Relaxed structures: Fd-3m Ge(100) on I4/mmm Ba3In2O6(001)

1 cell of Ge(100) on 1 of Ba3In2O6(001), with [01-1] along [010]; the film is strained by +4.8% and +4.8% in the plane and −4.3% along its normal. The learned potential PET-MAD placed the film on the substrate, for up to three pairs of terminations. DFT then relaxed up to 6 Å on each side of the interface, with the rest of the substrate held and the rest of the film rigid, and the same atoms of each slab alone.

The interface (Ba9Ge16H2In6O18), relaxed in r2SCAN+rVV10:
51
Lattice="4.1927 0 0 0 4.1927 0 0 0 67.2" pbc="T T F"
O 2.092 2.101 7.178
Ba 0.002 4.19 7.499
In 2.096 2.098 9.237
O 2.096 0.001 9.638
O 4.192 2.096 9.635
Ba 4.192 4.191 11.446
O 2.096 0 13.259
O 0 2.096 13.259
In 2.096 2.096 13.654
Ba 0 0 15.398
O 2.096 2.096 15.736
O 0 0 17.944
Ba 2.096 2.096 18.282
In 0 0 20.026
O 2.096 0 20.42
O 0 2.096 20.42
Ba 2.096 2.096 22.226
O 2.096 0 24.032
O 0 2.096 24.032
In 0 0 24.426
Ba 2.096 2.096 26.17
O 0 0 26.508
O 2.096 2.096 28.716
Ba 0 0 29.054
In 2.096 2.096 30.798
O 2.096 0 31.192
O 0 2.096 31.192
Ba 0 0.001 32.948
O 2.096 0.001 34.791
O 0 2.108 34.863
In 2.096 2.106 35.069
Ba 0 0.101 36.904
O 2.096 1.816 37.173
Ge 2.097 2.606 38.911
Ge 0.001 1.804 40.121
Ge 0.001 3.889 41.525
Ge 2.097 3.937 42.897
Ge 2.097 1.833 44.272
Ge 0.001 1.833 45.626
Ge 0.001 3.93 46.98
Ge 2.097 3.93 48.334
Ge 2.097 1.833 49.688
Ge 0.001 1.833 51.042
Ge 0.001 3.93 52.396
Ge 2.097 3.93 53.75
Ge 2.101 1.834 55.11
Ge 0.005 1.836 56.476
Ge 0.004 3.933 57.827
Ge 2.101 3.94 59.145
H 2.097 0.96 60.07
H 2.102 2.734 60.078

The strained slab of Fd-3m Ge(100) alone (Ge16H2), relaxed in r2SCAN+rVV10:
18
Lattice="4.1927 0 0 0 4.1927 0 0 0 34.56" pbc="T T F"
Ge 2.099 2.709 6.732
Ge 0.003 1.819 7.841
Ge 0.003 3.959 9.278
Ge 2.099 3.941 10.67
Ge 2.095 1.848 12.05
Ge 4.191 1.848 13.405
Ge 4.191 3.944 14.759
Ge 2.095 3.944 16.113
Ge 2.095 1.848 17.467
Ge 4.191 1.848 18.821
Ge 4.191 3.944 20.175
Ge 2.095 3.944 21.529
Ge 2.099 1.848 22.889
Ge 0.003 1.851 24.254
Ge 0.002 3.947 25.605
Ge 2.099 3.955 26.924
H 2.095 0.975 27.848
H 2.1 2.748 27.857
